Relaxed surfaces of CsCdBr3 (P63/mmc)

Miller indices refer to the conventional cell with roughly a = 7.6 Å, c = 6.7 Å. A slab's termination, or an adsorbate's site, needn't be the most stable one. Unless it was free, the lattice is the bulk crystal's, which may come from another functional.

A (10-10) slab (12 Br, 4 Cd and 4 Cs atoms), relaxed in r2SCAN+rVV10:
20
Lattice="6.6409 0 0 0 7.6202 0 0 0 27.401" pbc="T T F"
Br 1.66 3.81 8.148
Cs 1.66 0 8.511
Br 4.981 1.849 9.256
Br 4.981 5.771 9.256
Cd 3.334 3.81 10.325
Cd 6.627 3.81 10.325
Br 1.66 1.917 11.537
Br 1.66 5.703 11.537
Cs 4.981 0 12.601
Br 4.981 3.81 12.561
Br 1.66 0 14.84
Cs 1.66 3.81 14.8
Br 4.981 1.893 15.865
Br 4.981 5.727 15.865
Cd 0.013 0 17.076
Cd 3.307 0 17.076
Br 1.66 1.961 18.145
Br 1.66 5.659 18.145
Cs 4.981 3.81 18.89
Br 4.981 0 19.253

A (21-30) slab (30 Br, 10 Cd and 10 Cs atoms), relaxed in r2SCAN+rVV10 with the first 22 atoms held:
50
Lattice="6.6409 0 0 0 20.161 0 0 0 30.5353" pbc="T T F"
Cd 0 1.44 12.773
Cd 3.32 1.44 12.773
Br 1.66 9.364 13.179
Br 1.66 19.43 13.191
Br 4.981 7.193 13.596
Cs 4.981 17.281 13.605
Br 1.66 2.887 14.445
Cs 1.66 12.961 14.436
Br 4.981 10.811 14.85
Br 4.981 0.716 14.862
Cd 0 8.64 15.268
Cd 3.32 8.64 15.268
Br 1.66 6.469 15.685
Br 1.66 16.564 15.673
Cs 4.981 4.32 16.099
Br 4.981 14.393 16.091
Cs 1.66 0 16.931
Br 1.66 10.088 16.939
Br 4.981 18.012 17.344
Br 4.981 7.917 17.357
Cd 0 15.841 17.762
Cd 3.32 15.841 17.762
Br 1.66 15.218 8.187
Br 4.981 12.905 8.635
Cs 1.66 18.561 9.696
Br 4.981 16.644 9.905
Cd 0.002 14.411 10.165
Cd 3.319 14.411 10.165
Br 1.66 2.185 10.688
Br 1.66 12.185 10.748
Br 4.981 0.007 11.1
Cs 4.981 10.465 11.235
Br 1.66 15.773 11.991
Cs 1.66 5.543 12.165
Br 4.981 3.686 12.397
Br 4.981 13.77 12.387
Br 1.66 3.511 18.148
Br 1.66 13.595 18.138
Cs 4.981 11.738 18.37
Br 4.981 1.508 18.544
Cs 1.66 6.815 19.3
Br 1.66 17.274 19.435
Br 4.981 5.096 19.788
Br 4.981 15.096 19.847
Cd 3.322 2.87 20.371
Cd 6.639 2.87 20.371
Br 1.66 0.637 20.63
Cs 4.981 18.881 20.84
Br 1.66 4.376 21.9
Br 4.981 2.063 22.348

A (10-11) slab (18 Br, 6 Cd and 6 Cs atoms), relaxed in r2SCAN+rVV10 with the first 13 atoms held:
30
Lattice="7.6202 0 0 3.8101 9.3622 0 0 0 30.4231" pbc="T T F"
Br 5.705 5.109 12.871
Br 9.535 5.109 12.871
Cd 7.62 7.066 13.257
Br 5.705 9.023 13.643
Br 9.535 9.023 13.643
Br 3.81 2.795 15.2
Cs 7.62 2.787 15.208
Cd 3.81 0.059 15.598
Cs 3.81 6.693 15.988
Br 7.62 6.685 15.996
Br 1.895 0.457 17.552
Br 5.725 0.457 17.552
Cd 3.81 2.414 17.938
Br 7.609 0.12 7.548
Cd 7.616 2.345 8.636
Br 1.92 4.16 8.933
Br 5.695 4.164 8.936
Cs 3.809 7.415 10.55
Br 7.62 7.491 10.508
Cd 7.62 4.741 10.839
Br 7.619 1.941 11.37
Cs 3.81 2.089 11.475
Br 5.849 4.309 18.12
Br 2.045 4.424 18.488
Cs 7.649 7.359 19.693
Br 3.764 7.401 20.148
Cs 7.653 1.928 20.415
Cd 4.351 4.85 20.358
Br 3.859 2.121 20.722
Br 6.36 4.91 22.027

A (11-20) slab (18 Br, 6 Cd and 6 Cs atoms), relaxed in r2SCAN+rVV10:
30
Lattice="6.6409 0 0 0 13.1985 0 0 0 27.8295" pbc="T T F"
Br 4.981 5.419 8.176
Br 1.66 7.779 8.176
Cd 0 6.599 9.959
Cd 3.32 6.599 9.959
Br 1.66 4.33 10.133
Br 4.981 8.868 10.133
Cs 4.981 2.507 10.306
Cs 1.66 10.691 10.306
Br 1.66 1.063 11.956
Br 4.981 5.573 12.019
Br 1.66 7.625 12.019
Br 4.981 12.136 11.956
Cd 0 0 13.915
Cd 3.32 0 13.915
Br 4.981 2.229 13.915
Cs 1.66 4.492 13.915
Cs 4.981 8.706 13.915
Br 1.66 10.97 13.915
Br 4.981 5.573 15.811
Br 1.66 7.625 15.811
Br 1.66 1.063 15.874
Br 4.981 12.136 15.874
Cs 4.981 2.507 17.524
Cs 1.66 10.691 17.524
Br 1.66 4.33 17.697
Br 4.981 8.868 17.697
Cd 0 6.599 17.871
Cd 3.32 6.599 17.871
Br 4.981 5.419 19.653
Br 1.66 7.779 19.653

A (11-21) slab (24 Br, 8 Cd and 8 Cs atoms), relaxed in r2SCAN+rVV10 with the first 14 atoms held:
40
Lattice="10.1078 0 0 1.4907 9.9973 0 0 0 29.6159" pbc="T T F"
Br 6.945 7.445 13.147
Cs 7.635 0.773 13.156
Br 1.138 2.44 13.164
Br 3.32 5.78 13.156
Cd 5.854 5.046 13.982
Br 4.763 2.646 14.816
Br 8.388 4.311 14.808
Br 10.57 7.651 14.8
Cs 4.072 9.318 14.808
Cd 8.035 6.926 15.634
Br 9.817 1.209 16.452
Cs 1.891 4.534 16.46
Br 5.501 6.201 16.469
Br 7.683 9.541 16.46
Br 2.919 9.746 8.146
Br 8.667 7.858 9.086
Cd 10.67 9.368 9.246
Br 2.498 3.726 9.816
Br 8.943 1.949 9.882
Cs 4.882 7.142 10.067
Cd 1.444 1.295 10.524
Br 3.95 0.531 11.402
Br 6.212 3.94 11.481
Br 1.826 8.838 11.604
Cs 9.876 5.491 11.655
Cd 3.664 3.152 12.253
Cd 10.223 8.806 17.29
Br 3.283 1.411 17.951
Br 2.668 8.05 17.98
Cs 6.854 3.001 18.148
Br 9.092 6.353 18.18
Cd 0.806 0.708 19.019
Cs 6.148 8.375 19.576
Br 9.864 9.91 19.766
Br 0.719 3.315 20.037
Br 4.217 5.034 19.955
Cd 3.313 2.556 20.46
Cs 1.38 6.867 21.042
Br 5.467 1.566 21.407
Br 3.416 9.986 21.357

A (21-31) slab (30 Br, 10 Cd and 10 Cs atoms), relaxed in r2SCAN+rVV10 with the first 20 atoms held:
50
Lattice="10.1078 0 0 -4.254 14.1494 0 0 0 29.2403" pbc="T T F"
Br 1.138 5.269 12.487
Cs 4.072 12.341 12.479
Cd 5.854 7.994 12.673
Cs 7.635 3.646 12.868
Br 0.462 10.718 12.86
Br 5.454 0.411 13.636
Br -1.72 7.472 13.648
Cd -2.072 10.208 13.841
Br 4.763 5.855 14.045
Br -2.425 12.943 14.033
Cs 2.582 2.62 14.814
Br 5.501 9.698 14.822
Cd 0.109 12.422 15.008
Br 9.079 0.997 15.195
Cs 1.891 8.075 15.203
Br -0.291 4.84 15.971
Br 2.643 11.901 15.983
Cd 6.545 0.487 16.176
Br 6.192 3.223 16.368
Br -0.982 10.284 16.38
Br 1.41 1.434 8.225
Br 2.444 5.656 8.939
Cd 9.154 1.348 9.356
Br 8.907 3.988 9.405
Br 2.884 13.988 9.473
Cd 1.433 3.51 10.203
Cs -0.347 7.684 10.321
Br 6.215 6.321 10.553
Cs -0.885 13.608 10.722
Br 3.927 2.992 11.26
Br 7.005 10.229 11.276
Cd 3.656 5.804 11.399
Br 3.3 8.561 11.713
Br 0.287 1.362 11.788
Cs 6.92 6.982 17.195
Br -0.273 14.075 17.201
Cs 6.119 12.507 17.341
Cd 8.785 2.699 17.416
Br 3.306 5.451 17.372
Br 1.218 2.167 18.309
Br 4.159 9.478 18.495
Cd 0.824 4.98 18.622
Br 7.579 0.471 18.746
Br 0.653 7.783 18.77
Cs 1.261 11.311 19.17
Br 8.408 4.387 19.486
Cd 3.335 7.15 19.554
Cs 4.857 3.182 19.736
Br 5.638 6.61 20.616
Br 2.056 5.175 21.012

A (0001) slab (24 Br, 8 Cd and 8 Cs atoms), relaxed in r2SCAN+rVV10 with the first 18 atoms held:
40
Lattice="7.6202 0 0 0 13.1985 0 0 0 29.6618" pbc="T T F"
Br 1.915 1.105 13.171
Br 5.705 1.105 13.171
Cs 0 4.399 13.171
Br 3.81 4.388 13.171
Br 1.895 7.705 13.171
Br 5.725 7.705 13.171
Br 0 10.988 13.171
Cs 3.81 10.999 13.171
Cd 0 0 14.831
Cd 3.81 6.599 14.831
Br 0 2.211 16.491
Cs 3.81 2.2 16.491
Br 1.895 5.494 16.491
Br 5.725 5.494 16.491
Cs 0 8.799 16.491
Br 3.81 8.81 16.491
Br 1.915 12.093 16.491
Br 5.705 12.093 16.491
Br 0 13.118 5.432
Cd 0 12.835 7.832
Br 1.862 12.661 9.641
Br 5.758 12.661 9.641
Br 1.805 5.392 9.991
Br 5.815 5.392 9.991
Br 3.81 9.112 10.036
Cs 0 8.458 10.148
Cs 3.81 2.59 10.173
Cd 3.81 6.691 11.161
Cd 0 13.12 11.597
Cd 3.81 6.678 18.065
Cd 0 13.107 18.5
Cs 0 4.01 19.489
Cs 3.81 11.34 19.514
Br 0 10.686 19.625
Br 2.005 1.207 19.671
Br 5.615 1.207 19.671
Br 1.948 7.136 20.02
Br 5.672 7.136 20.02
Cd 3.81 6.963 21.83
Br 3.81 6.679 24.23

A (10-10) slab (18 Br, 6 Cd and 6 Cs atoms), relaxed in r2SCAN+rVV10 with the first 10 atoms held:
30
Lattice="6.6409 0 0 0 7.6202 0 0 0 34.0003" pbc="T T F"
Br 1.66 0 14.789
Cs 1.66 3.81 14.8
Br 4.981 1.915 15.895
Br 4.981 5.705 15.895
Cd 0 0 17
Cd 3.32 0 17
Br 1.66 1.915 18.106
Br 1.66 5.705 18.106
Br 4.981 0 19.211
Cs 4.981 3.81 19.2
Br 1.66 3.81 8.147
Cs 1.66 0 8.503
Br 4.981 1.85 9.257
Br 4.981 5.771 9.257
Cd 3.333 3.81 10.325
Cd 6.628 3.81 10.325
Br 1.66 1.917 11.529
Br 1.66 5.703 11.529
Cs 4.981 0 12.603
Br 4.981 3.81 12.562
Cs 1.66 0 21.397
Br 1.66 3.81 21.438
Br 4.981 1.917 22.471
Br 4.981 5.703 22.471
Cd 0.013 3.81 23.675
Cd 3.308 3.81 23.675
Br 1.66 1.85 24.743
Br 1.66 5.771 24.743
Cs 4.981 0 25.498
Br 4.981 3.81 25.853
